Relaxed structures from a DFT study of interstitial H at the threading mixed (a+c) dislocation in GaN (P63mc)

They can include metastable forms and reference structures, such as a clean host or a free molecule. Learned potentials proposed many of the starting structures, and made any amorphous part.

The defect in the dipole's cell (Ga336HN336, charge -3), relaxed in r2SCAN:
673
Lattice="19.2073 -19.3712 2.4399 18.9034 19.3712 -3.2153 0 0 10.3674" pbc="T T T"
N 13.848 11.98 -1.98
N 21.739 9.213 -1.756
N 17.033 11.966 -1.76
N 23.373 11.992 -1.765
N 20.222 11.975 -1.7
N 15.665 14.802 -1.628
N 18.827 14.756 -1.565
N 21.979 14.759 -1.584
Ga 28.057 7.445 -1.528
Ga 13.736 10.118 -1.436
Ga 26.472 10.159 -1.371
N 20.665 17.537 -1.372
N 17.493 17.566 -1.355
Ga 15.325 7.273 -1.327
Ga 26.626 4.712 -1.182
Ga 24.929 7.421 -1.218
Ga 16.936 10.1 -1.194
Ga 23.325 10.155 -1.163
Ga 24.967 12.914 -1.162
Ga 18.568 7.341 -1.113
Ga 21.772 7.386 -1.084
Ga 20.146 10.126 -1.105
Ga 15.428 12.923 -1.147
Ga 23.506 4.653 -0.982
Ga 18.629 12.89 -1.039
Ga 21.813 12.904 -1.042
Ga 20.336 4.61 -0.932
Ga 17.253 15.681 -0.875
Ga 20.42 15.671 -0.868
Ga 25.418 1.933 -0.799
Ga 32.175 1.218 -0.669
Ga 22.274 1.87 -0.701
Ga 19.104 18.447 -0.65
Ga 35.33 0.953 -0.604
N 32.58 4.781 -0.381
N 7.091 4.646 -0.26
Ga 12.847 0.541 -0.126
Ga 34.165 3.756 -0.125
N 10.367 4.577 -0.085
Ga 9.887 0.845 0.048
N 8.874 7.399 -0.04
Ga 3.58 0.922 0.085
Ga 6.743 0.918 0.065
N 29.569 4.797 0.232
N 10.547 10.198 0.152
Ga 16.779 -3.798 0.295
Ga 5.455 3.703 0.284
N 12.138 7.308 0.274
Ga 8.664 3.673 0.354
N 27.997 7.472 0.412
N 13.752 4.39 0.451
Ga 7.222 6.483 0.468
N 13.772 10.128 0.529
Ga 11.937 3.582 0.585
N 15.354 7.255 0.643
N 26.426 10.184 0.574
N 12.21 -4.773 0.727
N 31.842 -4.544 0.697
Ga 31.198 4.051 0.699
Ga 10.437 6.424 0.675
N 24.904 7.423 0.727
Ga 15.404 -6.59 0.823
N 26.596 4.699 0.759
N 18.582 7.322 0.848
N 16.953 10.105 0.77
N 23.302 10.168 0.787
N 24.923 12.948 0.786
N 15.43 12.951 0.817
N 10.659 -7.438 0.885
N 17.124 4.494 0.93
Ga 29.622 6.593 0.863
N 21.77 7.378 0.869
Ga 12.103 9.21 0.941
N 20.143 10.131 0.851
N 18.622 12.911 0.919
N 21.788 12.928 0.911
Ga 31.459 -6.401 1.017
N 28.624 2.013 1.045
N 20.352 4.583 1.027
N 23.509 4.637 0.967
H 30.997 -4.124 1.131
N 33.523 -1.704 1.077
Ga 13.688 6.29 1.069
Ga 28.037 9.267 1.053
N 17.227 15.724 1.078
N 20.389 15.708 1.085
N 7.574 -7.388 1.246
Ga 13.851 -4.057 1.183
N 25.438 1.909 1.155
Ga 12.291 -6.586 1.334
N 9.244 -4.668 1.279
N 30.293 -0.548 1.258
N 32.219 1.328 1.274
N 15.988 1.646 1.338
N 19.14 1.784 1.3
N 22.291 1.846 1.254
Ga 28.203 3.833 1.341
Ga 26.516 6.53 1.283
Ga 15.309 9.152 1.27
Ga 24.9 9.246 1.342
Ga 13.736 12.028 1.263
N 19.079 18.494 1.303
N 27.26 -0.78 1.378
N 35.359 1.019 1.357
Ga 16.969 6.387 1.43
Ga 10.71 -9.245 1.495
N 6.193 -4.608 1.523
Ga 33.317 -3.612 1.528
N 29.153 -3.452 1.496
N 24.165 -0.903 1.494
Ga 23.381 6.483 1.499
Ga 18.538 9.19 1.455
Ga 21.74 9.222 1.475
Ga 16.977 11.971 1.464
Ga 20.195 11.971 1.529
Ga 23.37 11.989 1.47
N 11.203 -1.986 1.568
N 21.03 -0.956 1.59
Ga 15.568 3.524 1.571
Ga 25.127 3.748 1.613
Ga 20.202 6.447 1.551
Ga 21.95 14.746 1.647
Ga 15.542 14.792 1.63
N 8.072 -1.849 1.704
N 14.747 -1.366 1.691
N 17.87 -1.051 1.69
Ga 18.799 3.652 1.725
Ga 21.989 3.702 1.724
Ga 18.772 14.743 1.662
Ga 9.185 -6.507 1.788
N 22.955 -3.705 1.842
N 26.098 -3.658 1.765
N 4.921 -1.829 1.796
Ga 35.15 -0.871 1.813
Ga 32.095 -0.647 1.839
N 12.823 0.57 1.805
Ga 27.098 1.056 1.843
N 34.149 3.854 1.812
Ga 10.845 -3.824 1.857
Ga 23.934 0.957 1.94
Ga 30.309 1.366 1.898
Ga 17.459 17.528 1.868
Ga 20.632 17.514 1.855
N 19.832 -3.747 1.968
Ga 28.938 -1.678 2.016
N 3.609 0.945 2.041
N 6.767 0.942 2.02
N 9.899 0.884 1.999
Ga 20.779 0.914 2.019
N 23.079 -14.724 2.139
N 21.61 -6.493 2.137
N 24.804 -6.467 2.084
Ga 17.647 0.837 2.076
Ga 33.825 1.993 2.118
N 19.907 -14.727 2.204
N 23.27 -9.231 2.232
N 28.074 -6.421 2.21
N 16.753 -3.881 2.231
Ga 7.791 -3.707 2.155
Ga 25.825 -1.785 2.177
Ga 14.646 0.582 2.241
N 5.48 3.722 2.242
N 21.636 -11.985 2.267
N 24.836 -11.967 2.254
N 20.094 -9.254 2.339
N 26.496 -9.198 2.301
N 18.469 -6.542 2.345
Ga 4.668 -3.69 2.293
Ga 22.673 -1.837 2.281
N 8.692 3.701 2.317
N 16.787 -14.669 2.388
N 18.48 -11.977 2.429
Ga 19.525 -1.881 2.388
Ga 12.874 -1.393 2.403
Ga 9.713 -1 2.399
N 7.243 6.493 2.429
Ga 24.609 -4.578 2.537
Ga 27.869 -4.468 2.459
Ga 16.376 -2.035 2.512
Ga 3.368 -0.921 2.532
Ga 6.536 -0.926 2.479
N 11.96 3.597 2.538
N 31.087 3.803 2.515
Ga 19.615 -18.456 2.565
N 16.945 -9.261 2.609
Ga 21.456 -4.624 2.623
N 10.47 6.43 2.641
Ga 21.484 -15.685 2.744
N 15.348 -11.939 2.749
Ga 11.562 1.706 2.726
Ga 8.39 1.825 2.747
Ga 5.221 1.856 2.738
Ga 23.244 -7.366 2.789
Ga 26.469 -7.293 2.831
N 15.344 -6.562 2.761
Ga 18.372 -4.686 2.825
Ga 2.051 1.845 2.764
N 29.558 6.55 2.8
Ga 18.34 -15.689 2.851
Ga 20.071 -12.925 2.943
Ga 23.235 -12.901 2.857
Ga 21.706 -10.153 2.921
Ga 24.89 -10.109 2.896
Ga 20.091 -7.413 2.918
Ga 32.69 4.691 2.863
N 12.136 9.183 2.915
N 13.799 -9.242 3.006
N 31.431 -6.376 2.951
N 13.728 -3.778 3.001
Ga 7.108 4.626 2.961
N 13.747 6.287 3.047
N 27.987 9.247 2.994
Ga 18.56 -10.171 3.107
Ga 28.101 -10.091 3.054
Ga 10.366 4.541 3.127
Ga 16.945 -12.901 3.177
N 12.219 -11.896 3.189
Ga 16.974 -7.445 3.22
Ga 29.741 -7.248 3.209
N 26.461 6.496 3.226
Ga 8.863 7.403 3.176
N 15.367 9.119 3.239
N 13.839 11.939 3.222
N 12.227 -6.527 3.273
Ga 15.317 -4.726 3.318
N 28.107 3.758 3.277
N 24.874 9.234 3.287
Ga 15.425 -10.151 3.442
N 10.653 -9.207 3.436
N 33.271 -3.515 3.448
N 17.005 6.36 3.395
N 23.349 6.457 3.448
N 18.564 9.179 3.414
N 21.739 9.213 3.427
Ga 10.511 10.237 3.36
N 17.029 11.966 3.426
N 23.374 11.992 3.419
N 15.54 3.516 3.522
Ga 29.711 4.742 3.479
N 20.197 6.423 3.507
Ga 12.088 7.304 3.482
N 20.222 11.974 3.485
Ga 13.842 -12.816 3.59
N 25.06 3.708 3.558
N 15.71 14.816 3.577
N 18.845 14.757 3.619
N 21.986 14.759 3.599
Ga 13.851 -7.451 3.666
N 9.124 -6.463 3.731
N 18.767 3.617 3.684
N 21.94 3.663 3.677
Ga 13.78 4.422 3.682
Ga 28.057 7.445 3.656
Ga 13.737 10.099 3.746
N 10.747 -3.74 3.791
N 35.143 -0.817 3.767
N 32.105 -0.609 3.778
N 27.027 1.03 3.796
N 30.271 1.322 3.837
Ga 26.472 10.159 3.813
N 20.669 17.539 3.812
N 17.501 17.571 3.829
Ga 12.28 -10.116 3.864
N 23.862 0.914 3.895
Ga 15.327 7.267 3.856
Ga 12.362 -4.73 3.974
Ga 31.479 -4.336 4
N 28.841 -1.647 3.963
N 17.596 0.792 4.026
N 20.719 0.865 3.972
Ga 26.627 4.712 4.001
Ga 24.929 7.421 3.965
Ga 16.933 10.101 3.987
Ga 23.325 10.155 4.021
Ga 15.406 12.936 4.014
Ga 24.967 12.914 4.021
Ga 10.726 -7.422 4.13
N 7.726 -3.657 4.1
N 25.739 -1.832 4.131
N 33.836 2.071 4.069
Ga 17.092 4.546 4.145
Ga 18.568 7.34 4.07
Ga 21.773 7.386 4.099
Ga 20.145 10.126 4.078
Ga 18.625 12.892 4.141
Ga 21.813 12.905 4.141
N 4.621 -3.648 4.243
N 22.599 -1.889 4.233
N 14.607 0.551 4.174
Ga 23.507 4.653 4.201
N 19.461 -1.939 4.342
Ga 33.491 -1.762 4.317
N 12.82 -1.324 4.338
Ga 28.579 2.066 4.277
Ga 20.336 4.61 4.252
Ga 17.272 15.686 4.308
Ga 20.429 15.671 4.315
N 27.713 -4.583 4.416
N 6.484 -0.879 4.434
N 9.655 -0.949 4.358
Ga 25.419 1.931 4.384
N 19.643 -18.423 4.521
Ga 7.6 -7.391 4.487
Ga 9.274 -4.694 4.523
N 24.535 -4.632 4.488
N 16.367 -2.117 4.461
N 3.327 -0.878 4.486
Ga 30.277 -0.578 4.507
Ga 32.175 1.222 4.517
Ga 19.123 1.824 4.526
Ga 22.275 1.869 4.483
Ga 19.107 18.45 4.532
N 21.382 -4.673 4.571
Ga 27.266 -0.772 4.62
Ga 35.334 0.959 4.582
Ga 15.973 1.723 4.56
N 21.505 -15.663 4.697
N 23.203 -7.395 4.744
Ga 24.166 -0.884 4.727
N 11.5 1.786 4.683
N 2.012 1.888 4.719
N 5.182 1.895 4.693
N 8.354 1.871 4.703
N 18.352 -15.652 4.8
N 23.242 -12.892 4.812
N 26.443 -7.346 4.796
N 18.282 -4.749 4.767
Ga 6.184 -4.624 4.759
Ga 29.293 -3.47 4.835
Ga 11.153 -2.073 4.803
Ga 21.021 -0.923 4.819
N 32.58 4.781 4.803
N 20.064 -12.909 4.893
N 21.684 -10.157 4.872
N 24.887 -10.122 4.854
N 20.033 -7.439 4.865
Ga 8.041 -1.881 4.931
Ga 14.725 -1.282 4.929
Ga 17.86 -0.991 4.913
N 7.092 4.647 4.924
N 28.126 -10.105 5.021
Ga 26.132 -3.632 4.995
Ga 4.891 -1.851 5.025
N 16.92 -12.873 5.118
N 18.521 -10.171 5.052
Ga 22.957 -3.676 5.072
Ga 12.847 0.541 5.058
Ga 34.165 3.758 5.06
N 10.368 4.577 5.099
N 8.876 7.402 5.145
N 16.899 -7.477 5.162
N 29.766 -7.272 5.184
Ga 19.831 -3.709 5.202
Ga 9.887 0.846 5.231
Ga 6.743 0.918 5.249
Ga 18.089 -17.518 5.27
Ga 24.8 -6.42 5.308
N 15.191 -4.818 5.254
Ga 3.581 0.923 5.269
N 10.553 10.208 5.337
Ga 19.957 -14.763 5.438
Ga 23.113 -14.748 5.368
N 15.37 -10.161 5.382
Ga 21.619 -6.462 5.368
Ga 28.049 -6.338 5.425
N 29.569 4.798 5.415
N 13.784 -12.832 5.529
Ga 21.668 -11.991 5.5
Ga 24.849 -11.965 5.48
Ga 23.283 -9.21 5.461
Ga 26.488 -9.168 5.522
Ga 16.78 -3.798 5.479
Ga 5.456 3.703 5.467
Ga 8.665 3.673 5.538
N 12.139 7.31 5.458
Ga 16.859 -14.724 5.627
Ga 20.126 -9.243 5.576
N 13.773 -7.484 5.606
Ga 18.496 -6.512 5.585
N 13.752 4.39 5.635
N 27.997 7.473 5.595
Ga 18.534 -11.996 5.668
Ga 7.224 6.485 5.652
N 13.772 10.125 5.717
N 12.218 -10.137 5.802
N 32.015 -4.649 5.773
Ga 11.937 3.582 5.769
N 15.354 7.255 5.827
N 26.426 10.185 5.757
Ga 16.996 -9.271 5.85
N 12.211 -4.773 5.911
Ga 31.197 4.051 5.883
N 26.595 4.7 5.943
Ga 10.438 6.425 5.859
N 24.904 7.424 5.911
Ga 15.418 -11.975 5.99
Ga 15.405 -6.59 6.006
Ga 29.622 6.594 6.047
N 18.582 7.322 6.032
N 16.953 10.103 5.953
N 20.143 10.131 6.035
N 23.302 10.168 5.971
N 15.436 12.945 5.988
N 24.923 12.948 5.97
N 10.659 -7.438 6.069
N 17.124 4.494 6.114
N 21.769 7.379 6.053
Ga 12.102 9.211 6.126
N 18.622 12.912 6.102
N 21.788 12.929 6.094
Ga 13.858 -9.275 6.249
Ga 31.466 -6.335 6.214
N 28.622 2.016 6.229
N 20.352 4.583 6.211
N 23.507 4.639 6.15
Ga 28.037 9.268 6.237
N 33.524 -1.715 6.276
N 25.433 1.914 6.338
Ga 13.688 6.29 6.253
N 17.227 15.726 6.266
N 20.387 15.708 6.27
Ga 12.287 -11.939 6.432
N 7.575 -7.388 6.429
Ga 13.851 -4.057 6.366
N 30.286 -0.544 6.439
N 22.29 1.847 6.438
Ga 13.751 12.021 6.419
Ga 12.291 -6.586 6.517
N 9.245 -4.668 6.462
N 35.36 1.017 6.542
N 32.218 1.327 6.459
N 15.988 1.647 6.522
N 19.139 1.784 6.483
Ga 28.203 3.836 6.524
Ga 26.516 6.531 6.467
Ga 15.311 9.151 6.454
Ga 24.9 9.247 6.525
N 19.076 18.493 6.487
N 27.246 -0.767 6.558
Ga 16.969 6.387 6.614
Ga 18.538 9.19 6.637
Ga 16.98 11.968 6.64
Ga 10.71 -9.245 6.678
N 6.196 -4.608 6.706
Ga 33.268 -3.646 6.695
N 29.089 -3.43 6.72
N 24.16 -0.902 6.678
Ga 20.202 6.447 6.734
Ga 23.381 6.484 6.683
Ga 21.74 9.223 6.659
Ga 20.195 11.972 6.711
Ga 23.37 11.989 6.653
N 11.204 -1.986 6.752
N 21.027 -0.956 6.774
Ga 15.567 3.525 6.754
Ga 25.125 3.751 6.796
Ga 18.772 14.742 6.846
Ga 21.949 14.746 6.831
Ga 15.55 14.782 6.775
N 26.072 -3.658 6.945
N 8.073 -1.849 6.887
N 14.747 -1.366 6.874
N 17.869 -1.05 6.873
Ga 18.798 3.652 6.908
Ga 21.988 3.702 6.907
Ga 9.185 -6.507 6.971
Ga 10.846 -3.824 7.04
N 22.945 -3.706 7.024
N 4.923 -1.829 6.98
Ga 35.149 -0.877 6.994
Ga 32.088 -0.657 7.017
N 12.823 0.571 6.988
Ga 27.092 1.064 7.025
N 34.149 3.853 6.996
Ga 20.63 17.515 7.039
Ga 23.932 0.959 7.123
Ga 30.309 1.365 7.08
Ga 17.456 17.53 7.053
N 18.056 -17.462 7.225
N 19.828 -3.747 7.151
Ga 28.919 -1.659 7.198
N 3.61 0.946 7.224
N 6.768 0.943 7.203
N 9.899 0.884 7.183
Ga 20.778 0.914 7.203
N 23.08 -14.724 7.323
N 21.609 -6.494 7.321
N 24.801 -6.468 7.269
Ga 7.792 -3.707 7.338
Ga 17.646 0.837 7.26
Ga 33.824 1.991 7.3
N 19.908 -14.726 7.387
N 24.837 -11.967 7.438
N 23.27 -9.232 7.416
N 28.071 -6.423 7.397
N 16.751 -3.881 7.414
Ga 25.819 -1.785 7.357
Ga 14.646 0.583 7.424
N 5.481 3.723 7.426
N 21.636 -11.985 7.451
N 20.094 -9.254 7.523
N 26.496 -9.199 7.484
N 18.468 -6.542 7.529
Ga 4.672 -3.689 7.477
Ga 22.67 -1.837 7.464
N 8.693 3.703 7.501
N 16.787 -14.668 7.571
N 18.481 -11.977 7.613
Ga 27.827 -4.471 7.635
Ga 19.524 -1.881 7.572
Ga 12.874 -1.393 7.587
Ga 9.713 -0.999 7.583
N 7.244 6.494 7.612
Ga 19.616 -18.455 7.748
Ga 24.594 -4.579 7.72
Ga 16.375 -2.035 7.696
Ga 3.37 -0.92 7.716
Ga 6.537 -0.926 7.663
N 11.961 3.598 7.722
N 31.087 3.804 7.699
N 16.944 -9.261 7.792
Ga 21.45 -4.624 7.806
N 10.472 6.434 7.826
Ga 21.485 -15.684 7.927
N 15.348 -11.939 7.933
N 15.344 -6.562 7.945
Ga 11.562 1.707 7.91
Ga 2.051 1.846 7.948
Ga 8.391 1.826 7.93
Ga 5.222 1.857 7.922
Ga 18.341 -15.687 8.035
Ga 23.235 -12.902 8.041
Ga 23.242 -7.368 7.972
Ga 26.467 -7.296 8.014
Ga 18.37 -4.687 8.008
Ga 32.69 4.691 8.047
N 29.558 6.551 7.984
Ga 20.071 -12.924 8.127
Ga 21.706 -10.153 8.104
Ga 24.89 -10.11 8.079
Ga 20.09 -7.414 8.102
Ga 7.109 4.627 8.145
N 12.139 9.193 8.1
Ga 28.104 -10.086 8.234
N 13.799 -9.242 8.19
N 31.436 -6.342 8.175
N 13.728 -3.778 8.184
N 13.747 6.291 8.231
N 27.987 9.247 8.177
Ga 18.56 -10.171 8.291
Ga 10.367 4.543 8.311
Ga 16.945 -12.901 8.36
N 12.219 -11.896 8.373
Ga 16.974 -7.445 8.403
Ga 29.738 -7.239 8.387
N 26.46 6.496 8.41
Ga 8.863 7.403 8.36
N 15.362 9.132 8.422
N 12.226 -6.527 8.457
Ga 15.316 -4.726 8.502
N 28.107 3.759 8.46
N 24.874 9.234 8.471
Ga 10.506 10.233 8.548
Ga 15.425 -10.151 8.626
N 10.653 -9.207 8.62
N 33.226 -3.562 8.65
N 17.002 6.364 8.579
N 23.348 6.458 8.632
N 18.565 9.18 8.597
N 15.539 3.518 8.705
N 25.059 3.709 8.741
Ga 29.711 4.743 8.663
N 20.196 6.423 8.691
Ga 12.09 7.309 8.667
Ga 13.842 -12.815 8.774
Ga 13.85 -7.451 8.85
N 9.124 -6.463 8.915
N 35.133 -0.828 8.949
N 18.766 3.619 8.867
N 21.939 3.664 8.861
Ga 13.78 4.425 8.866
Ga 12.28 -10.115 9.047
N 10.747 -3.739 8.975
N 32.096 -0.616 8.958
N 27.025 1.035 8.981
N 30.271 1.323 9.021
Ga 31.41 -4.365 9.079
N 28.83 -1.624 9.146
N 23.861 0.916 9.078
Ga 12.361 -4.729 9.158
N 17.596 0.792 9.21
N 20.718 0.866 9.155
Ga 10.726 -7.421 9.314
N 7.725 -3.657 9.284
N 25.735 -1.83 9.314
N 33.835 2.069 9.252
Ga 17.091 4.548 9.328
N 4.62 -3.648 9.427
N 22.596 -1.888 9.417
N 14.607 0.551 9.357
N 19.46 -1.939 9.526
Ga 33.477 -1.777 9.487
N 12.819 -1.324 9.522
N 9.655 -0.948 9.542
Ga 28.579 2.068 9.46
N 27.681 -4.584 9.594
N 16.367 -2.117 9.645
N 6.483 -0.879 9.618
N 19.645 -18.421 9.705
Ga 7.6 -7.391 9.671
Ga 9.274 -4.694 9.707
N 24.525 -4.632 9.673
N 3.326 -0.878 9.67
Ga 30.275 -0.571 9.694
Ga 15.973 1.724 9.744
Ga 19.122 1.825 9.71
N 21.379 -4.674 9.755
Ga 27.255 -0.763 9.808
N 21.506 -15.662 9.881
N 23.202 -7.396 9.927
Ga 6.183 -4.624 9.943
Ga 29.235 -3.443 9.941
Ga 24.162 -0.882 9.91
N 11.5 1.786 9.867
N 2.011 1.888 9.902
N 5.182 1.895 9.877
N 8.353 1.87 9.887
N 18.353 -15.652 9.984
N 23.242 -12.892 9.996
N 24.887 -10.122 10.038
N 20.032 -7.44 10.049
N 26.443 -7.347 9.979
N 18.28 -4.749 9.951
Ga 11.153 -2.073 9.986
Ga 21.02 -0.922 10.003
N 20.064 -12.909 10.076
N 21.684 -10.158 10.056
Ga 8.041 -1.881 10.115
Ga 14.724 -1.281 10.113
Ga 17.859 -0.99 10.096
N 18.521 -10.172 10.236
N 28.126 -10.103 10.203
Ga 26.113 -3.628 10.182
Ga 4.89 -1.851 10.209
N 16.92 -12.873 10.302
N 16.899 -7.477 10.346
Ga 22.95 -3.675 10.257
N 29.77 -7.268 10.369
N 15.19 -4.818 10.438
Ga 19.829 -3.709 10.387
Ga 18.088 -17.519 10.454
Ga 24.798 -6.421 10.492
Ga 19.957 -14.763 10.622
Ga 23.113 -14.747 10.552
N 15.37 -10.161 10.566
Ga 23.283 -9.211 10.645
Ga 21.618 -6.462 10.552
Ga 28.04 -6.334 10.611
N 13.784 -12.832 10.712
Ga 21.668 -11.992 10.684
Ga 24.849 -11.965 10.664
Ga 26.487 -9.168 10.707
Ga 16.859 -14.725 10.811
Ga 20.125 -9.243 10.759
N 13.773 -7.484 10.789
Ga 18.495 -6.512 10.769
Ga 18.534 -11.997 10.851
N 12.218 -10.137 10.986
Ga 16.996 -9.271 11.034
Ga 15.418 -11.975 11.174
Ga 13.858 -9.275 11.433
Ga 12.287 -11.939 11.616
N 18.053 -17.465 12.409
